Relaxed structures: Pm-3m CuAu3(110) on Ia-3 La2O3(110)

4 cells of CuAu3(110) on 1 of La2O3(110), with [1-1-2] along [1-1-1]; the film is strained by +0.2% and +0.2% in the plane and +0.1% along its normal. The learned potential PET-MAD placed the film on the substrate, for up to three pairs of terminations. DFT then relaxed up to 6 Å on each side of the interface, with the rest of the substrate held and the rest of the film rigid, and the same atoms of each slab alone.

The interface (60 Au, 20 Cu, 40 La and 60 O atoms), relaxed in r2SCAN+rVV10:
180
Lattice="9.8162 0 0 -3.2721 9.2548 0 0 0 46.08" pbc="T T F"
O 0.89 4.561 6.716
La 4.711 0.272 6.773
O 4.1 2.507 6.785
O 7.115 6.402 6.916
La 1.665 2.4 7.004
La 4.948 6.988 6.977
O 2.652 7.501 6.996
La -1.365 4.477 7.163
O 2.568 0.045 7.328
O -0.659 2.122 7.254
La 1.816 5.771 8.493
O 5.627 0.937 8.746
O 4.325 5.663 8.7
O 5.628 8.332 8.659
La -1.796 7.83 8.783
La 4.753 3.272 8.88
O 2.262 3.368 9.024
O 7.13 3.611 8.975
O -0.551 5.779 8.976
La 8.031 1.32 9.091
O 2.236 6.903 10.639
O -0.788 9.168 10.574
La 4.723 7.082 10.672
O -0.532 2.456 10.797
La 4.898 0.006 10.877
La -1.616 4.638 10.877
O 7.094 6.813 10.928
La 1.826 2.185 11.088
O 4.312 2.358 11.087
O 7.343 0.053 11.17
La -1.45 7.966 12.629
O 7.095 3.458 12.699
O 4.314 5.945 12.714
O -0.551 5.642 12.789
La 8.367 1.421 12.857
O 2.231 3.675 12.925
La 1.822 6.048 12.857
O 0.895 0.901 13.014
O 0.895 8.362 13
La 4.722 3.602 13.085
La 7.994 4.759 14.632
O -2.488 7.166 14.65
O 4.167 9.246 14.56
O 4.056 2.019 14.771
La 1.636 2.314 14.861
La 4.908 6.941 14.861
O -0.784 2.609 14.95
O 2.488 6.716 15.071
La 1.822 9.123 15.089
O 5.649 4.636 15.161
La 8.367 1.025 16.636
O 2.377 3.726 16.707
O -0.895 5.52 16.722
O 1.041 0.953 16.797
La 4.722 3.207 16.864
La -1.823 7.834 16.864
O 0.551 8.241 16.932
O 5.993 1.169 17.022
O 5.503 7.937 17.007
La 1.45 5.916 17.093
La 1.45 2.446 18.64
O 5.76 4.558 18.568
O 8.775 2.271 18.657
O 2.721 7.071 18.779
La 4.908 0 18.868
La -1.636 4.627 18.868
O 3.823 2.184 18.958
La 5.095 6.809 19.096
O -2.231 6.984 19.079
O 0.784 4.697 19.168
O 1.045 1.315 20.722
La 5.094 3.335 20.657
O 0.545 8.091 20.728
O 5.988 0.999 20.83
La 8.357 1.412 20.835
La 1.829 6.049 20.872
O 5.501 8.305 20.93
O 7.444 3.746 20.999
O 4.165 5.526 21.023
La -1.838 8.24 21.076
O 4.027 2.481 22.641
O 0.917 4.637 22.616
La 4.704 0.103 22.685
O 7.321 6.702 22.812
La 1.621 2.315 22.904
La 4.877 6.922 22.921
O 9.044 2.048 23.041
O 2.472 7.246 22.953
La -1.468 4.518 23.106
O -0.92 9.248 23.208
O 4.188 5.417 24.527
O 7.005 3.437 24.601
La 1.793 5.657 24.636
O 5.659 0.877 24.816
La 4.677 3.175 24.83
La -1.836 7.865 24.799
O 5.653 8.298 24.808
La 7.941 1.225 24.892
O 2.217 3.334 24.97
O -0.613 5.883 24.952
Cu 5.512 0.843 26.804
Cu 5.59 8.086 26.822
Cu 2.212 3.268 26.887
Au 7.255 3.537 26.934
Cu -0.796 5.687 26.886
Au 4.142 5.729 26.876
Au 0.651 1.098 26.981
Au 0.758 7.951 26.99
Au 3.183 1.085 28.025
Au 7.973 1.135 28.098
Au -0.123 3.437 28.125
Au 4.791 3.355 28.103
Au 1.654 5.626 28.073
Au 6.529 5.835 28.096
Au 3.245 7.999 28.082
Au -1.716 8.058 28.113
Au 5.603 1.055 29.531
Cu 4.053 5.701 29.541
Au -0.857 5.758 29.55
Au 5.649 8.089 29.545
Au 2.354 3.356 29.55
Cu 7.249 3.446 29.567
Cu 0.721 1.107 29.67
Cu 0.741 8.019 29.666
Au 3.192 1.089 30.942
Au 8.07 1.114 30.948
Au 4.82 3.402 30.947
Au 1.582 5.706 30.94
Au 6.464 5.732 30.945
Au 3.203 8.031 30.942
Au -0.094 3.431 30.958
Au -1.73 8.033 30.96
Au 0.737 1.102 32.329
Cu 5.645 1.102 32.329
Cu 2.373 3.416 32.329
Au 7.281 3.416 32.329
Cu -0.899 5.729 32.329
Au 4.009 5.729 32.329
Au 0.737 8.043 32.329
Cu 5.645 8.043 32.329
Au 3.191 1.102 33.745
Au 8.099 1.102 33.745
Au -0.081 3.416 33.745
Au 4.827 3.416 33.745
Au 1.555 5.729 33.745
Au 6.463 5.729 33.745
Au -1.717 8.043 33.745
Au 3.191 8.043 33.745
Cu 0.737 1.102 35.161
Au 5.647 1.101 35.167
Au 2.375 3.414 35.167
Cu 7.281 3.416 35.161
Au -0.898 5.728 35.167
Cu 4.009 5.73 35.161
Cu 0.737 8.043 35.161
Au 5.647 8.042 35.167
Au 3.185 1.091 36.545
Au 8.107 1.109 36.546
Au -0.087 3.405 36.545
Au 4.835 3.423 36.546
Au 1.563 5.737 36.546
Au 6.457 5.719 36.545
Au 3.185 8.032 36.545
Au -1.709 8.05 36.546
Au 0.741 1.1 38.039
Au 7.285 3.413 38.039
Au 4.013 5.727 38.039
Au 0.741 8.041 38.039
Cu 5.649 1.103 38.073
Cu 2.377 3.417 38.073
Cu -0.895 5.731 38.073
Cu 5.649 8.045 38.073
Au 3.231 1.15 39.34
Au 8.071 1.054 39.344
Au 4.799 3.368 39.344
Au -0.042 3.463 39.34
Au 1.527 5.682 39.344
Au 6.503 5.777 39.34
Au -1.745 7.995 39.344
Au 3.231 8.091 39.34

The strained slab of Pm-3m CuAu3(110) alone (60 Au and 20 Cu atoms), relaxed in r2SCAN+rVV10:
80
Lattice="9.8162 0 0 -3.2721 9.2548 0 0 0 25.6" pbc="T T F"
Au 0.737 1.107 6.591
Au 7.275 3.413 6.591
Au 4.009 5.734 6.591
Au 0.734 8.041 6.591
Cu 5.644 1.106 6.702
Cu 2.366 3.412 6.702
Cu -0.9 5.733 6.702
Cu 5.642 8.044 6.701
Au 3.206 1.123 7.733
Au 8.084 1.08 7.732
Au -0.072 3.441 7.732
Au 4.805 3.397 7.73
Au 1.539 5.707 7.73
Au 6.478 5.751 7.731
Au -1.737 8.024 7.73
Au 3.203 8.068 7.731
Cu 0.733 1.106 9.297
Au 5.643 1.105 9.309
Au 2.37 3.418 9.309
Cu 7.278 3.42 9.297
Au -0.901 5.734 9.308
Cu 4.006 5.732 9.297
Cu 0.733 8.049 9.297
Au 5.642 8.045 9.309
Au 3.185 1.101 10.638
Au 8.099 1.11 10.637
Au -0.088 3.414 10.637
Au 4.828 3.424 10.636
Au 1.555 5.738 10.636
Au 6.457 5.728 10.637
Au 3.184 8.041 10.636
Au -1.717 8.052 10.636
Au 0.733 1.105 12.038
Cu 5.641 1.105 12.038
Cu 2.369 3.419 12.038
Au 7.278 3.419 12.038
Cu -0.903 5.732 12.038
Au 4.005 5.732 12.038
Au 0.733 8.046 12.038
Cu 5.641 8.046 12.038
Au 3.188 1.105 13.453
Au 8.096 1.105 13.453
Au -0.085 3.419 13.453
Au 4.824 3.419 13.453
Au 1.552 5.732 13.453
Au 6.46 5.732 13.453
Au -1.721 8.046 13.453
Au 3.188 8.046 13.453
Cu 0.733 1.105 14.87
Au 5.643 1.104 14.876
Au 2.371 3.418 14.876
Cu 7.277 3.419 14.87
Au -0.901 5.731 14.876
Cu 4.005 5.733 14.87
Cu 0.733 8.046 14.87
Au 5.643 8.045 14.876
Au 3.181 1.094 16.254
Au 8.103 1.112 16.254
Au -0.091 3.408 16.254
Au 4.831 3.426 16.254
Au 1.559 5.74 16.254
Au 6.453 5.722 16.254
Au 3.181 8.035 16.254
Au -1.713 8.053 16.254
Au 0.737 1.103 17.748
Au 7.282 3.417 17.748
Au 4.01 5.73 17.748
Au 0.737 8.044 17.748
Cu 5.645 1.107 17.781
Cu 2.373 3.42 17.781
Cu -0.899 5.734 17.781
Cu 5.645 8.048 17.781
Au 3.227 1.153 19.049
Au -0.045 3.467 19.049
Au 6.499 5.78 19.049
Au 3.227 8.094 19.049
Au 8.068 1.058 19.052
Au 4.796 3.371 19.052
Au 1.523 5.685 19.052
Au -1.749 7.999 19.052

The interface (60 Au, 20 Cu, 40 La and 60 O atoms), relaxed in r2SCAN+rVV10:
180
Lattice="9.8162 0 0 -3.2721 9.2548 0 0 0 46.08" pbc="T T F"
La 1.867 5.608 6.702
O 5.573 0.933 6.753
O 5.866 8.563 6.799
La 4.71 3.201 6.942
O 4.21 5.542 6.885
La -1.835 7.83 6.91
O -0.43 5.976 6.993
La 7.859 1.274 7.105
O 2.182 3.456 7.106
O 6.941 3.511 7.2
O -0.828 9.176 8.418
La 4.751 7.072 8.5
O 2.235 6.875 8.583
O -0.577 2.401 8.728
La -1.573 4.601 8.723
O 7.155 6.83 8.824
La 1.604 9.248 8.774
La 1.767 2.192 9.036
O 7.274 0.117 9.07
O 4.268 2.349 9.055
O 7.106 3.474 10.646
O 4.337 5.976 10.636
La -1.453 7.955 10.614
La 8.341 1.429 10.812
O -0.543 5.659 10.757
La 1.822 6.041 10.813
O 2.224 3.686 10.885
O 0.866 8.359 10.948
O 0.886 0.883 10.963
La 4.739 3.617 11.021
O 4.167 9.246 12.493
La 7.994 4.759 12.565
O -2.488 7.166 12.582
O 4.056 2.019 12.704
La 1.636 2.314 12.793
La 4.908 6.941 12.793
O -0.784 2.609 12.883
O 2.488 6.716 13.004
La 1.822 9.123 13.022
O 5.649 4.636 13.094
La 8.367 1.025 14.569
O 2.377 3.726 14.639
O 1.041 0.953 14.729
O -0.895 5.52 14.654
La 4.722 3.207 14.797
La -1.823 7.834 14.797
O 5.503 7.937 14.94
O 0.551 8.241 14.865
O 5.993 1.169 14.954
La 1.45 5.916 15.025
O 5.76 4.558 16.5
O 8.775 2.271 16.59
La 1.45 2.446 16.572
O 2.721 7.071 16.711
La 4.908 0 16.801
La -1.636 4.627 16.801
O 3.823 2.184 16.89
La 5.095 6.809 17.029
O -2.231 6.984 17.011
O 0.784 4.697 17.101
La 5.095 3.339 18.576
O 0.551 8.085 18.647
O 5.993 1.014 18.736
O 1.041 1.318 18.662
La 8.367 1.421 18.804
La 1.822 6.048 18.804
O 7.439 3.735 18.947
O 5.503 8.302 18.872
O 4.167 5.529 18.962
La -1.823 8.23 19.033
O 0.879 4.62 20.503
La 4.712 0.141 20.581
O 4.063 2.547 20.602
O 7.332 6.642 20.733
La 1.638 2.304 20.801
La 4.915 6.945 20.806
O 2.493 7.249 20.885
O 9.022 2.077 21.019
La -1.446 4.491 21.025
O 2.363 0 21.101
La 1.838 5.671 22.579
O 5.631 0.926 22.678
O 4.32 5.595 22.728
O 5.64 8.315 22.715
La 4.741 3.24 22.841
O 2.28 3.336 22.915
O 7.12 3.649 22.939
La -1.827 7.84 22.876
O -0.55 5.785 22.994
La 8.001 1.272 23.081
O 2.472 0.115 24.334
O 2.276 7.019 24.44
O -0.444 2.545 24.48
La 4.724 7.071 24.583
La 4.877 0.009 24.741
La -1.573 4.631 24.727
La 1.83 2.226 24.895
O 7.078 6.682 24.874
O 7.278 0.028 25.019
O 4.246 2.357 25
Au 2.16 6.558 26.684
Cu 7.192 6.846 26.823
Cu 7.354 0.041 26.917
Au 9.007 2.227 26.939
Cu 4.193 2.285 26.933
Au -0.896 9.014 26.933
Au 5.615 4.56 26.965
Cu 0.719 4.417 27.142
Au 4.657 6.888 27.993
Au 1.618 9.052 28.036
Au 6.505 2.196 28.119
Au 3.151 4.468 28.128
Au 8.076 4.513 28.12
Au -0.131 6.733 28.133
Au 6.441 9.082 28.069
Au 1.647 2.114 28.154
Cu 2.318 6.772 29.495
Au 7.203 6.78 29.511
Au 4.047 2.147 29.556
Cu 8.927 2.134 29.601
Cu -0.904 9.069 29.595
Au 3.993 9.103 29.557
Au 0.699 4.428 29.712
Cu 5.613 4.467 29.658
Au 4.786 6.777 30.927
Au 1.536 9.073 30.938
Au 1.57 2.112 30.976
Au 6.453 2.123 30.974
Au 3.18 4.459 30.964
Au 8.041 4.477 30.968
Au -0.126 6.786 30.961
Au 6.436 9.07 30.956
Cu 3.986 2.14 32.343
Au 8.894 2.14 32.343
Cu 0.714 4.454 32.343
Au 5.622 4.454 32.343
Au 2.35 6.767 32.343
Cu 7.258 6.767 32.343
Au -0.922 9.081 32.343
Cu 3.986 9.081 32.343
Au 1.532 2.14 33.759
Au 6.44 2.14 33.759
Au 3.168 4.454 33.759
Au 8.076 4.454 33.759
Au -0.104 6.767 33.759
Au 4.804 6.767 33.759
Au 1.532 9.081 33.759
Au 6.44 9.081 33.759
Au 3.988 2.139 35.182
Cu 8.894 2.14 35.176
Au 0.716 4.453 35.182
Cu 5.622 4.454 35.176
Cu 2.35 6.768 35.176
Au 7.26 6.766 35.182
Cu -0.922 9.082 35.176
Au 3.988 9.08 35.182
Au 1.526 2.129 36.559
Au 6.448 2.147 36.56
Au 8.07 4.443 36.559
Au 3.176 4.461 36.56
Au -0.096 6.775 36.56
Au 4.798 6.757 36.559
Au 1.526 9.07 36.559
Au 6.448 9.088 36.56
Cu 3.99 2.142 38.087
Au 8.898 2.138 38.054
Cu 0.718 4.455 38.087
Au 5.626 4.452 38.054
Au 2.354 6.765 38.054
Cu 7.262 6.769 38.087
Au -0.918 9.079 38.054
Cu 3.99 9.083 38.087
Au 6.412 2.092 39.358
Au 1.572 2.188 39.355
Au 3.14 4.406 39.358
Au 8.116 4.502 39.355
Au -0.132 6.72 39.358
Au 4.844 6.815 39.355
Au 6.412 9.034 39.358
Au 1.572 9.129 39.355

The interface (60 Au, 20 Cu, 40 La and 60 O atoms), relaxed in r2SCAN+rVV10:
180
Lattice="9.8162 0 0 -3.2721 9.2548 0 0 0 46.08" pbc="T T F"
La 1.867 5.608 6.61
O 5.573 0.933 6.661
O 5.866 8.563 6.707
O 4.21 5.542 6.793
La -1.835 7.83 6.818
La 4.71 3.201 6.85
O -0.43 5.976 6.901
La 7.859 1.274 7.013
O 2.182 3.456 7.014
O 6.941 3.511 7.108
O -0.828 9.176 8.326
La 4.751 7.072 8.408
O 2.235 6.875 8.491
O -0.577 2.401 8.636
La -1.573 4.601 8.631
O 7.155 6.83 8.732
La 1.604 9.248 8.682
La 1.767 2.192 8.944
O 7.274 0.117 8.978
O 4.268 2.349 8.963
O 4.337 5.976 10.544
La -1.453 7.955 10.522
O 7.106 3.474 10.554
La 8.341 1.429 10.72
O -0.543 5.659 10.664
La 1.822 6.041 10.721
O 2.224 3.686 10.793
O 0.886 0.883 10.871
La 4.739 3.617 10.929
O 0.866 8.359 10.856
O 4.167 9.246 12.401
La 7.994 4.759 12.473
O -2.488 7.166 12.49
O 4.056 2.019 12.612
La 1.636 2.314 12.701
La 4.908 6.941 12.701
O -0.784 2.609 12.791
O 2.488 6.716 12.912
La 1.822 9.123 12.93
O 5.649 4.636 13.001
La 8.367 1.025 14.476
O 2.377 3.726 14.547
O 1.041 0.953 14.637
O -0.895 5.52 14.562
La 4.722 3.207 14.705
La -1.823 7.834 14.705
O 5.503 7.937 14.848
O 0.551 8.241 14.773
O 5.993 1.169 14.862
La 1.45 5.916 14.933
O 5.76 4.558 16.408
O 8.775 2.271 16.498
La 1.45 2.446 16.48
O 2.721 7.071 16.619
La 4.908 0 16.709
La -1.636 4.627 16.709
O 3.823 2.184 16.798
La 5.095 6.809 16.937
O -2.231 6.984 16.919
O 0.784 4.697 17.009
La 5.095 3.339 18.484
O 5.993 1.014 18.644
O 1.041 1.318 18.57
O 0.551 8.085 18.555
La 8.367 1.421 18.712
La 1.822 6.048 18.712
O 5.503 8.302 18.78
O 7.439 3.735 18.855
O 4.167 5.529 18.87
La -1.823 8.23 18.941
O 0.89 4.633 20.426
La 4.709 0.136 20.488
O 4.058 2.546 20.499
O 7.332 6.64 20.638
La 1.64 2.311 20.704
La 4.91 6.946 20.715
O 2.488 7.246 20.811
O 9.031 2.085 20.919
La -1.436 4.498 20.927
O 2.361 0.004 20.987
La 1.837 5.684 22.53
O 5.625 0.911 22.585
O 5.635 8.315 22.613
La 4.747 3.249 22.718
O 4.31 5.607 22.656
O 2.265 3.342 22.833
O 7.131 3.645 22.836
La -1.821 7.845 22.767
O -0.544 5.771 22.917
La 8.005 1.272 22.968
O 2.499 0.13 24.197
O -0.463 2.503 24.436
O 2.277 6.994 24.472
La 4.729 7.074 24.501
La -1.576 4.619 24.639
La 4.88 0.015 24.658
O 7.071 6.665 24.683
La 1.829 2.219 24.802
O 4.271 2.389 24.827
O 7.287 0.044 24.878
Au 2.39 6.876 26.893
Au 7.264 6.924 26.911
Au 4.185 2.246 27.016
Au -0.753 2.324 26.968
Au 0.811 4.54 26.978
Au 5.733 4.659 27.015
Au -0.756 9.227 27.049
Au 4.034 9.211 27.035
Cu 1.673 2.26 28.325
Au 3.262 4.589 28.324
Cu 8.175 4.599 28.286
Au -0.062 6.849 28.307
Cu 4.839 6.912 28.282
Au -3.265 9.237 28.314
Cu 1.631 9.184 28.327
Au 6.62 2.343 28.369
Au 4.088 2.244 29.714
Au -0.779 2.27 29.745
Au 2.431 6.924 29.687
Au 7.307 6.877 29.675
Au 4.085 9.217 29.726
Au 0.832 4.606 29.779
Au 5.682 4.574 29.791
Au -0.838 9.17 29.789
Au 1.644 2.273 31.141
Cu 3.26 4.587 31.145
Au 8.171 4.589 31.123
Cu -0.018 6.892 31.141
Au 4.89 6.904 31.136
Au 1.634 9.209 31.147
Cu 6.545 2.263 31.16
Cu 6.53 9.2 31.153
Au 4.082 2.268 32.511
Au 8.99 2.268 32.511
Au 0.81 4.582 32.511
Au 5.718 4.582 32.511
Au 2.446 6.896 32.511
Au 7.354 6.896 32.511
Au -0.826 9.21 32.511
Au 4.082 9.21 32.511
Cu 1.628 2.268 33.927
Au 6.536 2.268 33.927
Au 3.264 4.582 33.927
Cu 8.172 4.582 33.927
Au -0.008 6.896 33.927
Cu 4.9 6.896 33.927
Cu 1.628 9.21 33.927
Au 6.536 9.21 33.927
Au 4.089 2.277 35.345
Au 8.984 2.259 35.345
Au 0.817 4.591 35.345
Au 5.712 4.573 35.345
Au 2.44 6.887 35.345
Au 7.361 6.905 35.345
Au -0.832 9.2 35.345
Au 4.088 9.219 35.345
Au 1.629 2.267 36.677
Cu 6.532 2.271 36.715
Cu 3.26 4.584 36.715
Au 8.174 4.581 36.677
Cu -0.012 6.898 36.715
Au 4.902 6.894 36.677
Au 1.629 9.208 36.677
Cu 6.533 9.212 36.715
Au 4.071 2.247 38.263
Au -0.808 2.287 38.263
Au 0.799 4.56 38.263
Au 5.736 4.601 38.263
Au 2.464 6.914 38.263
Au 7.343 6.874 38.263
Au -0.808 9.228 38.263
Au 4.071 9.188 38.263
Cu 1.633 2.269 39.282
Cu 8.177 4.583 39.282
Cu 4.905 6.896 39.282
Cu 1.633 9.21 39.282
Au 6.54 2.267 39.422
Au 3.268 4.581 39.422
Au -0.004 6.894 39.422
Au 6.54 9.208 39.422

The strained slab of Pm-3m CuAu3(110) alone (60 Au and 20 Cu atoms), relaxed in r2SCAN+rVV10:
80
Lattice="9.8162 0 0 -3.2721 9.2548 0 0 0 25.6" pbc="T T F"
Au 2.485 0.01 6.57
Au 4.054 2.227 6.57
Au -0.788 2.324 6.57
Au 0.78 4.541 6.569
Au 5.756 4.637 6.57
Au 7.324 6.854 6.57
Au 2.484 6.952 6.571
Au 4.05 9.169 6.57
Cu 1.633 2.276 7.812
Cu 8.176 4.59 7.813
Cu 4.904 6.904 7.812
Cu 1.632 9.217 7.816
Au 6.541 2.276 7.878
Au 3.268 4.588 7.875
Au -0.005 6.902 7.877
Au 6.54 9.216 7.874
Au 4.091 2.284 9.363
Au 8.987 2.263 9.364
Au 0.819 4.596 9.363
Au 5.713 4.579 9.364
Au 2.441 6.891 9.364
Au 7.363 6.912 9.364
Au -0.831 9.206 9.364
Au 4.092 9.223 9.363
Au 1.63 2.274 10.738
Cu 6.538 2.274 10.749
Cu 3.266 4.588 10.749
Au 8.174 4.588 10.737
Cu -0.007 6.902 10.749
Au 4.902 6.901 10.738
Au 1.63 9.215 10.738
Cu 6.538 9.216 10.75
Au 4.083 2.274 12.144
Au 8.992 2.274 12.144
Au 0.811 4.587 12.144
Au 5.72 4.587 12.144
Au 2.447 6.901 12.144
Au 7.356 6.901 12.144
Au -0.825 9.215 12.144
Au 4.084 9.215 12.144
Cu 1.629 2.274 13.559
Au 6.537 2.274 13.559
Au 3.265 4.587 13.559
Cu 8.174 4.587 13.559
Au -0.007 6.901 13.559
Cu 4.902 6.901 13.559
Cu 1.629 9.215 13.559
Au 6.537 9.215 13.559
Au 4.09 2.283 14.978
Au 8.986 2.264 14.977
Au 0.818 4.596 14.978
Au 5.714 4.578 14.977
Au 2.442 6.892 14.977
Au 7.362 6.91 14.978
Au -0.83 9.206 14.977
Au 4.09 9.224 14.978
Au 1.631 2.272 16.309
Cu 6.534 2.276 16.348
Cu 3.262 4.59 16.348
Au 8.175 4.586 16.309
Cu -0.01 6.903 16.348
Au 4.903 6.9 16.309
Au 1.631 9.213 16.309
Cu 6.534 9.217 16.348
Au -0.807 2.292 17.895
Au 4.073 2.252 17.895
Au 0.801 4.566 17.895
Au 5.737 4.606 17.895
Au 2.465 6.92 17.895
Au 7.345 6.879 17.895
Au -0.807 9.233 17.895
Au 4.073 9.193 17.895
Cu 1.634 2.274 18.914
Cu 8.179 4.588 18.914
Cu 4.907 6.902 18.914
Cu 1.635 9.216 18.914
Au 6.542 2.272 19.054
Au 3.269 4.586 19.054
Au -0.003 6.9 19.054
Au 6.542 9.213 19.054
